Relaxed surfaces of MgK2Nb2O4F6 (Fmm2)

Miller indices refer to the conventional cell with roughly a = 24.4 Å, b = 5.6 Å, c = 5.6 Å. A slab's termination, or an adsorbate's site, needn't be the most stable one. Unless it was free, the lattice is the bulk crystal's, which may come from another functional.

A (100) slab (6 F, 2 K, 1 Mg, 2 Nb and 4 O atoms), relaxed in r2SCAN+rVV10:
15
Lattice="3.8912 0 0 -0.0044 3.8912 0 0 0 27.7511" pbc="T T F"
F 3.891 0.001 7.785
Nb 3.823 0.068 9.623
O 0.034 1.922 9.905
O 1.965 3.855 9.905
K 1.939 1.95 11.885
F 0.003 3.884 11.854
F -0.002 1.944 13.876
Mg -0.003 3.89 13.876
F 1.943 3.891 13.876
K 1.939 1.95 15.866
F 0.003 3.884 15.898
O 0.034 1.922 17.846
O 1.965 3.855 17.846
Nb 3.823 0.068 18.129
F 3.891 0.001 19.966

A (100) slab (12 F, 4 K, 2 Mg, 4 Nb and 8 O atoms), relaxed in r2SCAN+rVV10 with the first 18 atoms held:
30
Lattice="3.8912 0 0 -0.0044 3.8912 0 0 0 40.2087" pbc="T T F"
F -0.001 1.943 13.876
Mg -0.003 3.889 13.876
F 1.944 3.89 13.876
K 1.938 1.951 15.863
F 0.004 3.883 15.897
O 0.034 1.92 17.831
O 1.966 3.855 17.831
Nb 3.811 0.08 18.119
F 0.005 3.882 19.971
F 1.953 1.936 20.238
Nb 1.864 2.025 22.089
O 0.023 1.91 22.378
O 1.977 3.866 22.378
K 3.886 0.005 24.346
F 1.952 1.937 24.311
F 0 1.945 26.333
Mg 1.945 1.944 26.333
F 1.942 3.889 26.333
F 3.891 0.001 7.785
Nb 3.823 0.068 9.623
O 0.034 1.922 9.905
O 1.965 3.855 9.905
K 1.939 1.95 11.885
F 0.003 3.884 11.854
K 3.886 0.005 28.324
F 1.951 1.938 28.355
O 0.022 1.909 30.304
O 1.978 3.867 30.304
Nb 1.875 2.014 30.586
F 1.943 1.946 32.423
